Relaxed structures: MoVS2Se2

In MoVS2Se2, every Mo atom was replaced by Zr or W. Each began in the structure of MoVS2Se2, and the atoms and the lattice relaxed within its symmetry.

MoVS2Se2 (P-6m2), spin-polarized, relaxed in r2SCAN+D3(BJ):
{"group": "P-6m2", "cell": {"a": 3.242, "c": 12.478}, "sites": [["Mo", "1f", "2/3", "1/3", 0.5], ["S", "2i", "2/3", "1/3", 0.117], ["Se", "2g", 0, 0, 0.3657], ["V", "1a", 0, 0, 0]]}

MoVS2Se2 (P-6m2), spin-polarized, relaxed in HSE06+D3(BJ):
{"group": "P-6m2", "cell": {"a": 3.187, "c": 11.979}, "sites": [["Mo", "1f", "2/3", "1/3", 0.5], ["S", "2i", "2/3", "1/3", 0.1209], ["Se", "2g", 0, 0, 0.3606], ["V", "1a", 0, 0, 0]]}

ZrVS2Se2 (P-6m2), spin-polarized, relaxed in HSE06+D3(BJ):
{"group": "P-6m2", "cell": {"a": 3.423, "c": 11.847}, "sites": [["S", "2i", "2/3", "1/3", 0.1174], ["Se", "2g", 0, 0, 0.354], ["V", "1a", 0, 0, 0], ["Zr", "1f", "2/3", "1/3", 0.5]]}

WVS2Se2 (P-6m2), spin-polarized, relaxed in r2SCAN+D3(BJ):
{"group": "P-6m2", "cell": {"a": 3.241, "c": 12.501}, "sites": [["S", "2i", "2/3", "1/3", 0.1168], ["Se", "2g", 0, 0, 0.3653], ["V", "1a", 0, 0, 0], ["W", "1f", "2/3", "1/3", 0.5]]}

WVS2Se2 (P-6m2), spin-polarized, relaxed in rVV10:
{"group": "P-6m2", "cell": {"a": 3.288, "c": 12.547}, "sites": [["S", "2i", "2/3", "1/3", 0.1174], ["Se", "2g", 0, 0, 0.3629], ["V", "1a", 0, 0, 0], ["W", "1f", "2/3", "1/3", 0.5]]}

WVS2Se2 (P-6m2), spin-polarized, relaxed in HSE06+D3(BJ):
{"group": "P-6m2", "cell": {"a": 3.192, "c": 11.986}, "sites": [["S", "2i", "2/3", "1/3", 0.1207], ["Se", "2g", 0, 0, 0.3595], ["V", "1a", 0, 0, 0], ["W", "1f", "2/3", "1/3", 0.5]]}

ZrVS2Se2 (P-6m2), held on the lattice of MoVS2Se2, spin-polarized, relaxed in r2SCAN+D3(BJ):
{"group": "P-6m2", "cell": {"a": 3.242, "c": 12.477}, "sites": [["S", "2i", "2/3", "1/3", 0.1165], ["Se", "2g", 0, 0, 0.3532], ["V", "1a", 0, 0, 0], ["Zr", "1f", "2/3", "1/3", 0.5]]}

ZrVS2Se2 (P-6m2), held on the lattice of MoVS2Se2, spin-polarized, relaxed in rVV10:
{"group": "P-6m2", "cell": {"a": 3.289, "c": 12.512}, "sites": [["S", "2i", "2/3", "1/3", 0.1171], ["Se", "2g", 0, 0, 0.35], ["V", "1a", 0, 0, 0], ["Zr", "1f", "2/3", "1/3", 0.5]]}

ZrVS2Se2 (P-6m2), held on the lattice of MoVS2Se2, spin-polarized, relaxed in HSE06+D3(BJ):
{"group": "P-6m2", "cell": {"a": 3.187, "c": 11.974}, "sites": [["S", "2i", "2/3", "1/3", 0.1202], ["Se", "2g", 0, 0, 0.3471], ["V", "1a", 0, 0, 0], ["Zr", "1f", "2/3", "1/3", 0.5]]}
